Relaxed crystal structures

K2RuONI5 (Pnma), relaxed in r2SCAN+rVV10:
{"group": "Pnma", "cell": {"a": 14.667, "b": 11.533, "c": 7.714}, "sites": [["K", "8d", 0.1414, 0.0005, 0.1539], ["Ru", "4c", 0.1082, 0.25, 0.6815], ["O", "4c", 0.4674, 0.25, 0.0757], ["N", "4c", 0.0196, 0.25, 0.5349], ["I", "4c", 0.0017, 0.25, 0.9733], ["I", "4c", 0.2219, 0.25, 0.4001], ["I", "4c", 0.261, 0.25, 0.8877], ["I", "8d", 0.1104, 0.013, 0.6877]]}

Cs2RuONI5 (Pnma), relaxed in r2SCAN+rVV10:
{"group": "Pnma", "cell": {"a": 15.555, "b": 11.72, "c": 7.918}, "sites": [["Cs", "8d", 0.1373, 0.0002, 0.1873], ["Ru", "4c", 0.1128, 0.25, 0.7003], ["O", "4c", 0.4773, 0.25, 0.0455], ["N", "4c", 0.0303, 0.25, 0.5555], ["I", "4c", 0.0036, 0.25, 0.9737], ["I", "4c", 0.2319, 0.25, 0.446], ["I", "4c", 0.2486, 0.25, 0.9251], ["I", "8d", 0.1125, 0.0151, 0.6982]]}

K2OsONI5 (Pnma), relaxed in r2SCAN+rVV10:
{"group": "Pnma", "cell": {"a": 14.663, "b": 11.574, "c": 7.7}, "sites": [["K", "8d", 0.1406, 0.0009, 0.155], ["Os", "4c", 0.1068, 0.25, 0.6774], ["O", "4c", 0.4635, 0.25, 0.0786], ["N", "4c", 0.0174, 0.25, 0.5312], ["I", "4c", 0.0017, 0.25, 0.9707], ["I", "4c", 0.222, 0.25, 0.398], ["I", "4c", 0.26, 0.25, 0.8853], ["I", "8d", 0.1106, 0.0141, 0.6857]]}

Na2RuONBr5 (Pnma), relaxed in r2SCAN+rVV10:
{"group": "Pnma", "cell": {"a": 13.647, "b": 10.713, "c": 7.113}, "sites": [["Na", "8d", 0.1705, 0.0477, 0.0782], ["Ru", "4c", 0.1182, 0.25, 0.6574], ["O", "4c", 0.4602, 0.25, 0.1063], ["N", "4c", 0.0183, 0.25, 0.5092], ["Br", "4c", 1.0229, 0.25, 0.9632], ["Br", "4c", 0.225, 0.25, 0.3642], ["Br", "4c", 0.2765, 0.25, 0.8416], ["Br", "8d", 0.1239, 0.0146, 0.6714]]}

Na2RuONBr5 (Pmn21), no spin, relaxed in r2SCAN+rVV10:
{"group": "Pmn2_1", "cell": {"a": 12.522, "b": 6.711, "c": 6.102}, "sites": [["Na", "4b", 0.3112, 0.2177, 0], ["Ru", "2a", 0, 0.1792, -0.1455], ["O", "2a", 0, 0.4533, 0.2136], ["N", "2a", 0, 0.3298, 0.0845], ["Br", "2a", 0, 1.0075, 0.4878], ["Br", "4b", 0.1513, 0.3961, 0.7011], ["Br", "4b", 0.1411, -0.0671, -0.0246]]}

Na2RuONBr5 (Pmn21), relaxed in r2SCAN+rVV10:
{"group": "Pmn2_1", "cell": {"a": 12.519, "b": 6.714, "c": 6.1}, "sites": [["Na", "4b", 0.3112, 0.2177, 0], ["Ru", "2a", 0, 0.1793, 0.8542], ["O", "2a", 0, 0.4533, 0.2133], ["N", "2a", 0, 0.3298, 0.0843], ["Br", "2a", 0, 0.0078, 0.4873], ["Br", "4b", 0.1514, 0.396, 0.7008], ["Br", "4b", 0.1411, 0.933, 0.9751]]}

Na2RuONCl5 (Pmn21), relaxed in r2SCAN+rVV10:
{"group": "Pmn2_1", "cell": {"a": 11.994, "b": 6.27, "c": 5.747}, "sites": [["Na", "4b", 0.314, 0.217, 0], ["Ru", "2a", 0, 0.1878, 0.8823], ["O", "2a", 0, 0.4866, 0.2573], ["N", "2a", 0, 0.3512, 0.1241], ["Cl", "2a", 0, 0.0123, 0.5191], ["Cl", "4b", 0.1487, 0.4034, 0.7258], ["Cl", "4b", 0.1398, 0.941, 1.0019]]}

Na2RuONCl5 (Pmn21), relaxed in r2SCAN:
{"group": "Pmn2_1", "cell": {"a": 12.072, "b": 6.373, "c": 5.845}, "sites": [["Na", "4b", 0.313, 0.2181, 0], ["Ru", "2a", 0, 0.1858, 0.8673], ["O", "2a", 0, 0.4744, 0.2409], ["N", "2a", 0, 0.3445, 0.1062], ["Cl", "2a", 0, 0.0103, 0.5098], ["Cl", "4b", 0.1484, 0.3989, 0.7148], ["Cl", "4b", 0.1393, 0.9442, -0.0129]]}

Na2RuONCl5 (Pmn21), relaxed in r2SCANh:
{"group": "Pmn2_1", "cell": {"a": 12.077, "b": 6.363, "c": 5.843}, "sites": [["Na", "4b", 0.3129, 0.2173, 0], ["Ru", "2a", 0, 0.1853, 0.8666], ["O", "2a", 0, 0.4708, 0.2401], ["N", "2a", 0, 0.343, 0.105], ["Cl", "2a", 0, 0.009, 0.5095], ["Cl", "4b", 0.1477, 0.3988, 0.7151], ["Cl", "4b", 0.139, 0.9444, 0.9864]]}

Li2RuONCl5 (Pmn21), relaxed in r2SCAN:
{"group": "Pmn2_1", "cell": {"a": 11.057, "b": 5.829, "c": 6.022}, "sites": [["Li", "4b", 0.3196, 0.2146, 0], ["Ru", "2a", 0, 0.2289, 0.9508], ["O", "2a", 0, 0.5297, 0.3248], ["N", "2a", 0, 0.407, 0.1765], ["Cl", "2a", 0, -0.0074, 0.6241], ["Cl", "4b", 0.1618, 0.4402, 0.7771], ["Cl", "4b", 0.1517, 0.9838, 0.0984]]}

Cs2OsONI5 (I4mm), relaxed in r2SCAN+rVV10:
{"group": "I4mm", "cell": {"a": 8.253, "c": 10.682}, "sites": [["Cs", "4b", 0, 0.5, 0], ["Os", "2a", 0, 0, 0.2444], ["O", "2a", 0, 0, 0.9736], ["N", "2a", 0, 0, 0.0826], ["I", "2a", 0, 0, 0.5003], ["I", "8c", 0.235, 0.235, 0.2501]]}
